Relaxed surfaces of SiNiLi2 (F-43m)

Miller indices refer to the conventional cell with roughly a = 5.6 Å. A slab's termination, or an adsorbate's site, needn't be the most stable one. Unless it was free, the lattice is the bulk crystal's, which may come from another functional.

A (111) slab (10 Li, 5 Ni and 5 Si atoms), relaxed in r2SCAN with the first 8 atoms held:
20
Lattice="4.0077 0 0 -2.0038 3.4708 0 0 0 29.6032" pbc="T T F"
Si 0 2.314 11.938
Li 2.004 1.157 12.756
Li 0 0 13.575
Ni 0 2.314 14.393
Si 2.004 1.157 15.211
Li 0 0 16.029
Li 0 2.314 16.847
Ni 2.004 1.157 17.665
Li 0 2.314 6.872
Ni 2.004 1.157 8.107
Si 0 0 8.453
Li 0 2.314 9.437
Li 2.004 1.157 10.397
Ni 0 0 11.121
Si 0 0 18.507
Li 0 2.314 19.197
Li 2.004 1.157 20.133
Ni 0 0 21.106
Si 0 2.314 21.572
Li 2.004 1.157 22.746

A (331) slab (16 Li, 8 Ni and 8 Si atoms), relaxed in r2SCAN with the first 12 atoms held:
32
Lattice="4.0077 0 0 2.0038 8.7345 0 0 0 24.137" pbc="T T F"
Si 4.008 6.436 10.281
Li 2.004 5.057 10.606
Li 4.008 3.678 10.931
Ni 2.004 2.299 11.256
Si 4.008 0.919 11.581
Li 4.008 8.275 11.906
Li 2.004 6.896 12.231
Ni 4.008 5.517 12.556
Si 2.004 4.137 12.881
Li 4.008 2.758 13.206
Li 2.004 1.379 13.531
Ni 0 0 13.856
Li 4.008 2.861 6.918
Ni 2.005 1.275 7.643
Si 4.008 0.163 7.785
Li 4.008 7.385 7.841
Li 2.005 5.815 8.086
Si 2.004 3.313 8.776
Ni 4.008 4.577 8.898
Li 4.008 1.962 9.344
Li 2.004 0.424 9.734
Ni 2.004 7.754 9.883
Si 4.007 7.432 14.259
Li 2.004 6.032 14.382
Li 4.008 4.472 14.748
Si 4.008 1.842 15.333
Ni 2.004 3.14 15.295
Li 2.004 0.601 16.094
Ni 4.008 6.173 16.223
Li 2.005 7.708 16.268
Si 2.004 5.119 16.577
Li 4.008 3.566 17.257
